Relaxed structures from a DFT study of B on Si's site at the C core of the basal 30° Shockley partial in SiC (P63mc)

They can include metastable forms and reference structures, such as a clean host or a free molecule. Learned potentials proposed many of the starting structures, and made any amorphous part.

The defect in the dipole's cell (BC448Si447, net moment 1 μB), relaxed in r2SCAN:
896
Lattice="19.1785 -20.1684 -0.681 18.2296 20.1684 0.7312 0 0 12.3107" pbc="T T T"
C 20.711 -0.311 0.017
Si 11.854 0.253 0.034
Si 20.813 -2.2 0.137
C 15.388 -0.331 0.085
C 17.271 -17.957 0.188
Si 20.839 -17.334 0.193
C 20.888 -15.442 0.247
C 20.895 -5.352 0.244
Si 19.1 -4.728 0.23
C 19.051 -2.833 0.161
C 24.438 -2.797 0.191
Si 15.469 -2.22 0.186
Si 26.218 -2.156 0.214
C 15.553 -15.434 0.282
Si 19.116 -14.808 0.257
C 19.141 -12.913 0.289
C 24.502 -12.928 0.313
Si 15.586 -12.284 0.323
Si 20.926 -12.29 0.29
C 15.591 -10.402 0.324
C 20.932 -10.398 0.302
Si 17.367 -9.769 0.302
Si 22.713 -9.765 0.323
C 17.359 -7.877 0.284
C 22.705 -7.861 0.318
Si 15.577 -7.255 0.298
Si 20.916 -7.244 0.284
C 15.556 -5.373 0.271
Si 13.769 -4.749 0.307
Si 24.472 -4.7 0.28
C 13.717 -2.861 0.262
Si 10.248 -2.324 0.298
C 13.806 -12.902 0.363
C 10.257 -10.389 0.428
C 26.288 -10.405 0.384
Si 12.036 -9.767 0.375
Si 28.071 -9.773 0.45
C 12.032 -7.889 0.356
Si 10.254 -7.271 0.414
Si 26.284 -7.219 0.391
C 10.251 -5.404 0.416
C 26.28 -5.302 0.359
C 28.067 -7.857 0.475
Si 8.482 -4.776 0.495
Si 29.895 -4.706 0.538
C 8.486 -2.905 0.541
C 31.672 -5.35 0.593
C 29.935 -2.801 0.595
Si 5.014 -2.222 0.644
Si 8.673 0.235 0.581
C 3.227 -2.844 0.663
Si 31.754 -2.196 0.683
C 5.075 -0.328 0.747
C 31.87 -0.298 0.827
Si 3.33 0.31 0.775
Si 35.424 0.321 0.833
Si 30.148 0.359 0.892
C 3.426 2.202 0.871
Si 7.055 2.781 0.936
C 8.849 2.11 0.988
C 30.207 2.245 1.02
Si 33.745 2.848 0.957
C 7.091 4.683 0.995
Si 5.306 5.334 0.963
Si 7.113 7.856 1.039
Si 28.493 2.971 1.145
Si 10.697 5.291 1.12
Si 32.021 5.38 1.067
C 10.69 7.21 1.123
C 28.487 4.819 1.165
Si 26.708 5.426 1.245
C 26.709 7.298 1.234
Si 12.472 7.848 1.205
Si 28.487 7.911 1.173
C 12.465 9.752 1.215
Si 24.928 10.407 1.228
C 24.932 12.285 1.222
Si 12.473 12.919 1.246
C 24.994 2.259 1.325
C 12.497 4.681 1.258
C 23.182 4.755 1.326
Si 16.074 5.347 1.328
Si 21.4 5.376 1.346
C 16.053 7.245 1.283
C 21.384 7.266 1.311
Si 17.827 7.876 1.305
Si 23.153 7.902 1.286
C 17.819 9.765 1.293
C 23.151 9.778 1.267
Si 14.249 10.387 1.261
Si 19.598 10.401 1.293
C 14.253 12.29 1.28
C 19.605 12.293 1.3
Si 17.83 12.915 1.308
Si 23.163 12.914 1.27
C 17.854 14.805 1.338
C 23.178 14.794 1.3
Si 16.084 15.437 1.336
Si 21.417 15.433 1.336
C 14.34 2.189 1.423
C 19.706 2.216 1.432
Si 12.521 2.779 1.352
Si 17.913 2.836 1.429
Si 23.213 2.872 1.379
C 17.865 4.726 1.36
C 16.133 17.334 1.396
Si 17.927 17.963 1.414
C 23.351 -0.297 1.538
Si 19.801 0.32 1.539
Si 25.068 0.37 1.459
C 18.002 19.859 1.492
C 18.057 -0.322 1.576
Si 14.443 0.295 1.599
C 19.932 -17.959 1.717
Si 18.171 -17.328 1.735
C 16.384 -2.845 1.728
C 21.731 -2.821 1.699
Si 18.139 -2.211 1.685
Si 23.499 -2.186 1.696
C 12.657 -0.351 1.69
C 18.216 -15.439 1.791
Si 16.449 -14.802 1.821
Si 21.795 -14.816 1.795
C 21.819 -12.916 1.827
Si 18.253 -12.288 1.833
Si 23.607 -12.296 1.85
C 18.259 -10.401 1.839
Si 20.037 -9.767 1.838
C 14.693 -7.879 1.847
C 20.029 -7.871 1.825
Si 18.244 -7.251 1.816
C 18.222 -5.363 1.781
C 23.581 -5.334 1.821
Si 16.432 -4.737 1.792
Si 21.778 -4.719 1.777
C 27.201 -2.73 1.825
Si 12.817 -2.235 1.801
C 16.471 -12.912 1.853
Si 12.924 -12.27 1.913
C 12.927 -10.396 1.906
C 23.609 -10.397 1.868
Si 14.701 -9.767 1.866
Si 25.393 -9.764 1.913
C 25.387 -7.849 1.92
Si 12.91 -7.26 1.883
Si 23.596 -7.233 1.861
C 12.892 -5.378 1.867
Si 11.11 -4.75 1.94
Si 27.188 -4.669 1.906
C 11.061 -2.832 1.941
Si 9.366 -9.766 1.975
C 9.364 -7.894 1.962
Si 7.592 -7.269 2.023
Si 28.966 -7.23 2.032
C 7.6 -5.398 2.047
C 28.975 -5.319 2.047
Si 5.843 -4.746 2.106
Si 7.672 -2.259 2.115
Si 29.038 -2.177 2.13
Si 32.583 -4.725 2.155
C 5.879 -2.855 2.165
C 32.63 -2.825 2.221
Si 2.356 -2.209 2.213
C 7.827 -0.367 2.194
Si 34.435 -2.203 2.261
C 2.42 -0.314 2.291
Si 0.671 0.318 2.313
Si 6.031 0.284 2.275
C 29.228 -0.287 2.409
C 34.517 -0.306 2.359
Si 32.764 0.332 2.392
C 6.126 2.174 2.443
Si 4.348 2.817 2.428
Si 27.609 0.55 2.491
C 32.846 2.22 2.49
C 4.395 4.712 2.486
Si 9.78 2.721 2.617
Si 31.101 2.869 2.562
C 9.791 4.644 2.624
C 31.125 4.752 2.612
Si 8.002 5.305 2.558
C 8.008 7.22 2.584
C 27.607 2.359 2.701
Si 29.372 5.423 2.694
C 29.376 7.295 2.703
Si 9.793 7.845 2.652
C 9.787 9.754 2.678
Si 11.57 10.388 2.744
Si 25.834 2.93 2.836
C 25.826 4.794 2.803
Si 13.393 5.325 2.799
Si 24.049 5.404 2.849
C 13.376 7.229 2.759
C 24.043 7.284 2.823
Si 15.154 7.864 2.81
Si 20.493 7.887 2.848
Si 25.817 7.911 2.779
C 15.144 9.759 2.806
C 20.487 9.772 2.831
C 25.816 9.78 2.76
Si 16.926 10.394 2.829
Si 22.264 10.407 2.811
C 11.57 12.299 2.77
C 16.933 12.292 2.842
C 22.27 12.293 2.812
Si 15.154 12.914 2.829
Si 20.499 12.917 2.839
C 11.607 2.135 2.896
C 22.355 2.231 2.937
C 15.191 4.712 2.868
C 20.527 4.737 2.897
Si 18.742 5.361 2.892
C 18.721 7.255 2.851
C 15.178 14.808 2.859
C 20.519 14.803 2.869
Si 18.754 15.436 2.886
C 18.798 17.33 2.943
C 26.047 -0.254 3.021
C 17.038 2.206 2.978
Si 15.235 2.821 2.951
Si 20.571 2.849 2.957
C 15.401 -0.334 3.131
C 20.699 -0.312 3.097
Si 17.144 0.309 3.09
Si 22.44 0.337 3.056
C 19.046 -2.833 3.24
Si 20.808 -2.2 3.216
C 17.27 -17.957 3.264
Si 20.84 -17.334 3.268
C 20.888 -15.442 3.324
Si 19.116 -14.808 3.335
C 15.56 -5.375 3.347
C 20.894 -5.353 3.323
Si 19.098 -4.729 3.309
C 13.737 -2.865 3.332
C 24.446 -2.79 3.268
Si 15.482 -2.223 3.258
Si 26.23 -2.14 3.296
Si 11.788 0.25 3.294
C 15.553 -15.433 3.359
C 13.806 -12.902 3.441
C 19.141 -12.913 3.367
C 24.499 -12.924 3.391
Si 15.586 -12.284 3.4
Si 20.926 -12.29 3.368
C 15.592 -10.402 3.399
C 20.931 -10.398 3.38
Si 17.368 -9.77 3.379
Si 22.713 -9.765 3.401
C 12.033 -7.891 3.434
C 17.361 -7.878 3.361
C 22.704 -7.862 3.396
Si 15.579 -7.257 3.376
Si 20.915 -7.245 3.363
C 26.281 -5.303 3.437
Si 13.776 -4.754 3.385
Si 24.475 -4.696 3.359
C 10.256 -10.387 3.506
C 26.288 -10.404 3.461
Si 12.036 -9.768 3.452
Si 28.071 -9.773 3.527
Si 10.253 -7.278 3.487
Si 26.284 -7.218 3.469
C 10.249 -5.411 3.494
C 28.067 -7.857 3.552
Si 8.478 -4.785 3.587
Si 29.893 -4.703 3.62
C 8.474 -2.915 3.649
Si 10.23 -2.318 3.603
C 31.671 -5.349 3.671
C 3.223 -2.843 3.737
C 29.929 -2.796 3.681
Si 5.007 -2.221 3.721
Si 31.747 -2.191 3.765
C 5.084 -0.326 3.791
Si 3.333 0.311 3.833
Si 8.595 0.259 3.84
C 31.844 -0.292 3.915
Si 35.425 0.322 3.909
C 3.428 2.202 3.946
Si 30.099 0.366 3.998
Si 7.038 2.799 4.022
Si 33.744 2.849 4.034
Si 5.301 5.34 4.042
C 8.813 2.138 4.084
C 30.2 2.245 4.101
C 7.082 4.694 4.074
Si 32.021 5.38 4.145
Si 7.112 7.856 4.117
C 10.218 -0.507 4.164
Si 28.476 2.938 4.236
C 28.483 4.803 4.243
Si 10.699 5.292 4.196
C 10.691 7.21 4.199
C 12.503 4.687 4.329
Si 26.709 5.423 4.323
C 26.709 7.297 4.312
Si 12.473 7.848 4.283
Si 28.486 7.913 4.251
C 12.465 9.752 4.293
C 23.151 9.779 4.345
Si 14.249 10.388 4.338
Si 24.928 10.406 4.307
C 24.931 12.284 4.302
Si 12.473 12.92 4.324
Si 23.162 12.914 4.347
C 24.994 2.262 4.399
Si 12.534 2.792 4.426
C 17.864 4.725 4.439
C 23.181 4.755 4.404
Si 16.073 5.346 4.407
Si 21.401 5.376 4.423
C 16.052 7.245 4.362
C 21.384 7.266 4.389
Si 17.827 7.876 4.383
Si 23.153 7.902 4.364
C 17.819 9.765 4.37
Si 19.598 10.401 4.371
C 14.253 12.291 4.358
C 19.605 12.294 4.378
Si 17.83 12.915 4.386
C 17.854 14.805 4.416
C 23.177 14.794 4.375
Si 16.085 15.437 4.414
Si 21.415 15.433 4.413
Si 25.094 0.374 4.525
C 14.357 2.191 4.495
C 19.704 2.215 4.512
Si 17.911 2.834 4.508
Si 23.216 2.871 4.455
C 16.134 17.334 4.473
Si 17.929 17.963 4.492
C 23.358 -0.29 4.598
Si 19.792 0.32 4.62
C 18.002 19.859 4.571
C 18.04 -0.32 4.658
Si 14.533 0.295 4.664
C 19.934 -17.96 4.795
Si 18.171 -17.329 4.813
C 16.377 -2.841 4.813
C 21.731 -2.821 4.773
Si 18.135 -2.21 4.766
Si 23.499 -2.178 4.769
C 12.846 -0.367 4.75
C 18.216 -15.44 4.868
Si 16.449 -14.803 4.899
Si 21.791 -14.812 4.874
C 16.47 -12.911 4.931
C 21.817 -12.914 4.905
Si 18.252 -12.288 4.911
Si 23.607 -12.296 4.928
C 18.258 -10.401 4.917
C 23.609 -10.397 4.947
Si 14.706 -9.772 4.944
Si 20.037 -9.768 4.916
C 14.704 -7.892 4.925
C 20.028 -7.871 4.903
Si 18.242 -7.251 4.895
Si 23.596 -7.234 4.938
C 12.926 -5.416 4.946
C 18.219 -5.363 4.86
C 23.581 -5.336 4.896
Si 16.429 -4.735 4.873
Si 21.779 -4.718 4.854
C 27.195 -2.734 4.903
Si 12.867 -2.263 4.887
Si 12.924 -12.269 4.99
C 12.928 -10.395 4.984
Si 25.393 -9.764 4.991
C 9.367 -7.886 5.043
C 25.387 -7.849 4.998
Si 12.927 -7.279 4.963
Si 11.15 -4.829 5.027
Si 27.187 -4.666 4.984
C 11.164 -3.002 5.036
Si 9.367 -9.762 5.055
Si 7.591 -7.27 5.104
Si 28.966 -7.23 5.11
C 7.593 -5.402 5.129
C 28.973 -5.321 5.126
Si 5.835 -4.752 5.186
Si 32.585 -4.725 5.232
C 5.848 -2.868 5.245
Si 7.611 -2.25 5.207
Si 29.02 -2.152 5.217
C 32.634 -2.826 5.295
Si 2.364 -2.209 5.295
Si 34.436 -2.202 5.337
C 7.616 -0.356 5.295
C 2.439 -0.313 5.368
C 34.521 -0.306 5.431
Si 0.679 0.317 5.39
Si 5.932 0.301 5.369
C 29.154 -0.26 5.498
Si 32.771 0.333 5.462
C 6.101 2.188 5.524
Si 4.337 2.829 5.508
C 32.846 2.221 5.566
Si 31.1 2.87 5.637
C 4.388 4.72 5.564
Si 8.004 5.306 5.636
Si 9.8 2.735 5.687
C 9.797 4.651 5.701
C 31.126 4.753 5.688
C 8.008 7.221 5.662
Si 9.794 7.844 5.73
C 27.588 2.373 5.779
Si 29.373 5.426 5.764
C 13.374 7.227 5.839
C 29.376 7.297 5.777
C 9.787 9.754 5.756
C 25.817 9.783 5.838
Si 11.57 10.389 5.822
C 11.569 12.3 5.848
C 10.243 -0.516 5.904
Si 25.833 2.935 5.907
C 15.189 4.711 5.949
C 25.821 4.799 5.881
Si 13.391 5.32 5.881
Si 24.048 5.406 5.927
C 18.722 7.255 5.929
C 24.042 7.287 5.901
Si 15.153 7.863 5.889
Si 20.493 7.887 5.926
Si 25.817 7.912 5.857
C 15.144 9.758 5.884
C 20.487 9.772 5.909
Si 16.926 10.393 5.907
Si 22.264 10.407 5.889
C 16.932 12.291 5.919
C 22.271 12.294 5.891
Si 15.154 12.913 5.907
Si 20.5 12.918 5.918
C 15.179 14.807 5.937
C 20.521 14.804 5.949
C 11.638 2.153 5.954
C 22.359 2.23 6.015
Si 15.231 2.819 6.033
Si 20.574 2.848 6.035
C 20.528 4.736 5.974
Si 18.743 5.361 5.969
Si 18.755 15.437 5.965
C 18.802 17.332 6.022
C 25.948 -0.285 6.062
Si 22.451 0.336 6.125
Si 27.588 0.556 6.138
C 17.035 2.206 6.06
C 15.394 -0.33 6.244
C 20.707 -0.312 6.172
Si 11.867 0.259 6.205
Si 17.14 0.309 6.19
C 17.269 -17.957 6.342
Si 20.839 -17.334 6.348
C 19.05 -2.833 6.316
C 24.43 -2.801 6.346
Si 20.811 -2.201 6.293
C 15.552 -15.434 6.437
C 20.888 -15.442 6.402
Si 19.116 -14.808 6.413
C 19.141 -12.913 6.445
Si 20.926 -12.29 6.446
C 17.36 -7.878 6.44
Si 20.916 -7.245 6.44
C 15.559 -5.373 6.428
C 20.895 -5.353 6.4
Si 19.1 -4.729 6.386
Si 24.47 -4.7 6.436
C 13.732 -2.861 6.44
Si 15.478 -2.22 6.354
Si 26.205 -2.143 6.36
C 13.805 -12.902 6.518
C 24.502 -12.927 6.468
Si 15.585 -12.284 6.479
C 15.591 -10.402 6.48
C 20.931 -10.398 6.458
C 26.288 -10.405 6.539
Si 12.036 -9.767 6.532
Si 17.368 -9.769 6.457
Si 22.713 -9.765 6.479
C 12.033 -7.889 6.513
C 22.705 -7.862 6.474
Si 15.578 -7.256 6.455
Si 26.284 -7.217 6.548
C 26.279 -5.301 6.515
Si 13.772 -4.749 6.473
Si 10.258 -2.315 6.545
C 10.258 -10.39 6.583
Si 28.071 -9.773 6.605
C 28.066 -7.856 6.63
Si 10.254 -7.27 6.579
C 10.252 -5.404 6.586
C 31.673 -5.35 6.748
Si 8.485 -4.774 6.657
Si 29.896 -4.702 6.694
C 8.49 -2.902 6.694
C 3.23 -2.843 6.824
C 29.938 -2.8 6.751
Si 5.019 -2.222 6.816
Si 31.755 -2.193 6.838
Si 8.669 0.243 6.75
C 5.075 -0.328 6.905
Si 3.33 0.31 6.932
C 31.877 -0.297 6.982
Si 35.423 0.321 6.986
C 3.426 2.202 7.027
Si 30.145 0.348 7.054
C 8.847 2.115 7.143
Si 7.054 2.783 7.093
Si 33.743 2.848 7.111
Si 5.306 5.335 7.119
C 30.202 2.244 7.175
C 7.09 4.684 7.15
Si 32.02 5.38 7.222
Si 7.113 7.856 7.196
Si 28.483 2.977 7.297
C 28.49 4.828 7.319
Si 10.697 5.29 7.278
C 10.69 7.209 7.279
Si 28.487 7.911 7.329
C 12.496 4.679 7.415
Si 26.709 5.427 7.398
C 16.053 7.245 7.439
C 26.708 7.299 7.389
Si 12.472 7.848 7.361
Si 23.153 7.902 7.442
C 12.465 9.752 7.37
C 17.819 9.765 7.448
C 23.151 9.779 7.423
Si 14.249 10.387 7.416
Si 19.598 10.401 7.449
Si 24.928 10.407 7.386
C 14.253 12.291 7.436
C 24.932 12.286 7.383
Si 12.473 12.92 7.401
Si 23.164 12.915 7.428
C 24.999 2.253 7.479
Si 12.518 2.774 7.513
Si 23.22 2.869 7.533
C 17.866 4.726 7.516
C 23.182 4.754 7.482
Si 16.075 5.347 7.484
Si 21.402 5.375 7.501
C 21.385 7.266 7.467
Si 17.827 7.876 7.46
C 19.605 12.293 7.455
Si 17.83 12.915 7.463
C 17.854 14.805 7.493
C 23.179 14.795 7.46
Si 16.084 15.437 7.491
Si 21.418 15.433 7.494
C 16.132 17.334 7.55
Si 25.07 0.356 7.606
C 14.339 2.187 7.579
C 19.707 2.216 7.589
Si 17.914 2.836 7.586
Si 17.927 17.963 7.569
C 18.001 19.859 7.646
C 18.06 -0.322 7.735
C 23.345 -0.298 7.693
Si 19.804 0.321 7.697
Si 18.144 -2.211 7.844
Si 23.497 -2.185 7.85
C 12.664 -0.354 7.845
Si 14.442 0.291 7.757
C 19.931 -17.959 7.872
Si 18.17 -17.328 7.89
C 18.215 -15.439 7.946
C 18.224 -5.364 7.937
Si 16.435 -4.737 7.95
Si 21.778 -4.72 7.933
C 16.392 -2.845 7.889
C 21.729 -2.823 7.854
Si 16.449 -14.803 7.976
Si 21.795 -14.817 7.951
C 16.47 -12.912 8.009
C 21.819 -12.917 7.983
Si 18.252 -12.288 7.989
Si 23.608 -12.297 8.005
C 18.259 -10.401 7.995
C 23.61 -10.397 8.024
Si 14.7 -9.765 8.022
Si 20.037 -9.767 7.994
C 14.691 -7.877 8.003
C 20.029 -7.871 7.981
Si 12.907 -7.252 8.041
Si 18.244 -7.251 7.973
Si 23.596 -7.233 8.017
C 12.886 -5.372 8.025
C 23.581 -5.335 7.977
C 27.205 -2.721 7.975
Si 12.783 -2.241 7.982
Si 12.924 -12.269 8.069
C 12.927 -10.397 8.062
Si 9.365 -9.768 8.131
Si 25.393 -9.764 8.069
C 9.363 -7.898 8.118
C 25.387 -7.849 8.075
Si 11.099 -4.708 8.123
Si 27.19 -4.66 8.059
Si 7.596 -7.261 8.183
Si 28.966 -7.229 8.187
C 7.608 -5.389 8.209
C 28.975 -5.319 8.202
C 11.023 -2.799 8.195
Si 5.854 -4.742 8.266
Si 32.584 -4.725 8.31
C 5.905 -2.852 8.33
Si 7.725 -2.259 8.305
Si 29.05 -2.164 8.291
C 7.826 -0.364 8.347
C 32.632 -2.825 8.375
Si 2.356 -2.209 8.371
Si 34.435 -2.202 8.416
C 2.419 -0.314 8.447
Si 6.037 0.281 8.432
C 34.521 -0.306 8.514
Si 0.67 0.318 8.468
Si 32.769 0.331 8.546
Si 27.636 0.551 8.511
C 29.273 -0.293 8.597
C 6.128 2.172 8.599
C 32.847 2.219 8.645
Si 4.35 2.816 8.584
C 4.396 4.712 8.642
Si 31.1 2.867 8.713
Si 8.003 5.302 8.714
C 8.008 7.219 8.739
Si 9.783 2.714 8.776
C 9.791 4.641 8.78
C 31.126 4.752 8.767
Si 29.373 5.424 8.848
Si 9.793 7.844 8.807
C 9.787 9.754 8.834
C 27.621 2.369 8.863
C 13.375 7.228 8.915
C 29.376 7.296 8.86
Si 25.817 7.91 8.935
C 25.816 9.779 8.916
Si 11.57 10.388 8.9
C 11.57 12.299 8.925
Si 25.852 2.925 8.984
C 15.191 4.712 9.023
C 25.828 4.793 8.957
Si 13.393 5.323 8.955
Si 18.743 5.361 9.047
Si 24.052 5.402 9.003
C 18.722 7.255 9.007
C 24.044 7.283 8.979
Si 15.153 7.863 8.966
Si 20.493 7.887 9.003
C 15.144 9.758 8.961
C 20.487 9.771 8.986
Si 16.926 10.394 8.984
Si 22.264 10.407 8.967
C 16.932 12.291 8.997
C 22.269 12.292 8.968
Si 15.154 12.913 8.984
Si 20.499 12.917 8.995
C 15.179 14.808 9.014
C 20.519 14.803 9.026
Si 18.754 15.436 9.042
C 11.599 2.116 9.051
C 17.037 2.205 9.133
C 22.359 2.23 9.093
Si 15.234 2.819 9.106
Si 20.574 2.849 9.113
C 20.528 4.736 9.052
C 18.797 17.33 9.098
C 26.062 -0.247 9.167
Si 17.144 0.309 9.247
Si 22.449 0.337 9.212
C 15.402 -0.335 9.287
C 20.706 -0.311 9.258
C 17.27 -17.957 9.42
Si 20.84 -17.334 9.424
C 19.05 -2.833 9.398
C 24.449 -2.788 9.421
Si 15.479 -2.223 9.414
Si 20.811 -2.2 9.373
Si 26.234 -2.125 9.441
Si 11.757 0.2 9.443
C 15.553 -15.434 9.515
C 20.888 -15.443 9.48
Si 19.116 -14.809 9.49
C 19.141 -12.913 9.522
C 24.501 -12.927 9.546
Si 20.926 -12.291 9.523
C 20.931 -10.398 9.535
Si 17.367 -9.769 9.534
C 17.36 -7.878 9.516
Si 15.578 -7.256 9.532
Si 20.915 -7.245 9.519
C 15.56 -5.374 9.502
C 20.895 -5.353 9.479
Si 13.774 -4.749 9.539
Si 19.1 -4.728 9.465
Si 24.477 -4.694 9.512
C 13.74 -2.864 9.488
C 13.806 -12.902 9.596
Si 15.586 -12.283 9.555
C 15.591 -10.401 9.555
C 26.288 -10.405 9.617
Si 12.037 -9.768 9.607
Si 22.713 -9.765 9.557
C 12.033 -7.892 9.589
C 22.705 -7.863 9.552
Si 10.253 -7.278 9.641
Si 26.285 -7.217 9.623
C 10.249 -5.427 9.646
C 26.282 -5.3 9.59
C 10.257 -10.389 9.662
Si 28.071 -9.773 9.682
C 28.067 -7.857 9.707
Si 8.509 -4.745 9.744
C 31.673 -5.351 9.826
Si 29.895 -4.707 9.775
C 8.6 -2.875 9.814
C 29.937 -2.805 9.839
B 10.211 -2.304 9.827
C 3.227 -2.843 9.892
Si 5.016 -2.222 9.875
Si 31.753 -2.191 9.921
C 5.083 -0.327 9.946
Si 8.62 0.218 9.991
Si 3.335 0.31 9.988
C 31.865 -0.295 10.077
Si 35.426 0.321 10.066
Si 30.122 0.357 10.134
C 3.429 2.201 10.101
C 8.824 2.116 10.242
Si 7.048 2.786 10.178
Si 33.745 2.848 10.188
C 7.086 4.687 10.23
Si 5.305 5.336 10.197
C 10.208 -0.633 10.266
C 30.211 2.241 10.259
Si 32.022 5.38 10.299
Si 7.112 7.855 10.273
Si 28.489 2.937 10.375
C 28.486 4.802 10.402
Si 10.699 5.289 10.35
C 10.691 7.209 10.354
Si 12.473 7.847 10.438
Si 28.487 7.912 10.407
C 12.465 9.752 10.448
C 12.502 4.68 10.483
Si 26.712 5.42 10.476
C 16.052 7.244 10.517
C 21.385 7.266 10.544
C 26.71 7.295 10.467
Si 17.827 7.875 10.538
Si 23.154 7.901 10.519
C 17.818 9.765 10.526
C 23.151 9.778 10.5
Si 14.249 10.387 10.494
Si 19.597 10.4 10.526
Si 24.929 10.407 10.462
C 14.254 12.29 10.513
C 19.604 12.293 10.533
C 24.932 12.285 10.456
Si 12.474 12.919 10.479
Si 17.83 12.915 10.541
Si 23.163 12.915 10.502
C 23.178 14.794 10.53
C 14.355 2.188 10.65
C 25.002 2.265 10.554
Si 12.529 2.779 10.575
Si 23.22 2.871 10.609
C 17.864 4.724 10.594
C 23.183 4.755 10.559
Si 16.073 5.346 10.561
Si 21.402 5.376 10.578
C 17.854 14.805 10.571
Si 16.085 15.437 10.569
Si 21.418 15.433 10.567
C 16.133 17.333 10.628
Si 17.927 17.963 10.647
Si 25.116 0.382 10.665
C 19.704 2.215 10.667
Si 17.911 2.834 10.663
C 18.003 19.859 10.726
C 18.041 -0.32 10.814
C 23.379 -0.289 10.763
Si 14.523 0.291 10.814
Si 19.794 0.32 10.776
C 19.934 -17.961 10.95
C 21.736 -2.819 10.93
Si 18.135 -2.209 10.922
Si 23.506 -2.179 10.923
C 12.838 -0.369 10.897
Si 18.172 -17.329 10.968
C 18.216 -15.44 11.024
Si 21.792 -14.813 11.029
Si 18.242 -7.251 11.05
C 18.22 -5.363 11.015
Si 16.429 -4.735 11.026
Si 21.781 -4.718 11.009
C 16.379 -2.841 10.966
Si 12.819 -2.266 11.012
Si 16.449 -14.803 11.054
C 16.47 -12.911 11.086
C 21.818 -12.914 11.06
Si 12.925 -12.269 11.146
Si 18.252 -12.288 11.066
Si 23.607 -12.297 11.083
C 12.927 -10.396 11.14
C 18.258 -10.401 11.072
C 23.61 -10.398 11.102
Si 14.705 -9.77 11.099
Si 20.037 -9.768 11.071
Si 25.394 -9.764 11.146
C 14.701 -7.889 11.08
C 20.028 -7.871 11.058
Si 12.922 -7.272 11.115
Si 23.596 -7.233 11.093
C 12.917 -5.408 11.098
C 23.583 -5.334 11.051
Si 11.136 -4.796 11.15
Si 27.188 -4.667 11.137
C 11.099 -2.969 11.078
C 27.197 -2.732 11.058
Si 9.366 -9.763 11.209
C 9.366 -7.89 11.196
C 25.388 -7.849 11.152
Si 7.594 -7.263 11.254
Si 28.966 -7.232 11.265
C 7.598 -5.396 11.277
C 28.973 -5.323 11.281
Si 5.84 -4.75 11.337
Si 7.642 -2.256 11.333
Si 32.585 -4.727 11.388
C 5.862 -2.868 11.393
Si 2.363 -2.209 11.446
Si 29.024 -2.166 11.364
C 7.615 -0.361 11.448
C 32.636 -2.828 11.453
Si 34.437 -2.203 11.494
C 2.439 -0.313 11.523
Si 0.679 0.317 11.546
Si 5.937 0.297 11.521
C 29.169 -0.268 11.642
C 34.526 -0.307 11.591
Si 32.778 0.332 11.617
C 6.103 2.185 11.679
C 32.851 2.22 11.723
Si 4.339 2.828 11.663
C 4.389 4.719 11.719
Si 9.801 2.728 11.839
Si 31.107 2.871 11.788
C 31.128 4.753 11.844
Si 8.005 5.303 11.79
C 8.009 7.219 11.817
C 27.596 2.36 11.939
C 9.797 4.648 11.856
Si 29.374 5.424 11.919
C 29.377 7.296 11.935
Si 9.794 7.843 11.884
C 9.787 9.753 11.911
C 10.236 -0.526 12.039
C 25.825 4.796 12.037
Si 13.39 5.319 12.033
C 13.374 7.226 11.993
Si 15.153 7.862 12.043
Si 25.818 7.91 12.011
C 15.144 9.757 12.039
C 25.817 9.78 11.993
Si 11.57 10.388 11.977
Si 22.264 10.407 12.044
C 11.57 12.299 12.003
C 22.27 12.294 12.045
C 11.637 2.15 12.112
Si 25.83 2.934 12.065
C 15.189 4.711 12.104
C 20.529 4.736 12.129
Si 18.743 5.361 12.124
Si 24.049 5.405 12.081
C 18.722 7.255 12.084
C 24.043 7.285 12.056
Si 20.493 7.887 12.081
C 20.487 9.772 12.064
Si 16.926 10.393 12.062
C 16.932 12.291 12.075
Si 15.155 12.913 12.062
Si 20.499 12.918 12.072
C 15.179 14.807 12.092
C 20.521 14.803 12.102
Si 18.755 15.437 12.119
Si 27.615 0.551 12.156
C 17.034 2.205 12.215
C 22.36 2.231 12.169
Si 15.23 2.818 12.185
Si 20.573 2.848 12.189
C 18.801 17.331 12.176
C 25.991 -0.277 12.255
Si 17.136 0.309 12.343
Si 22.455 0.338 12.281
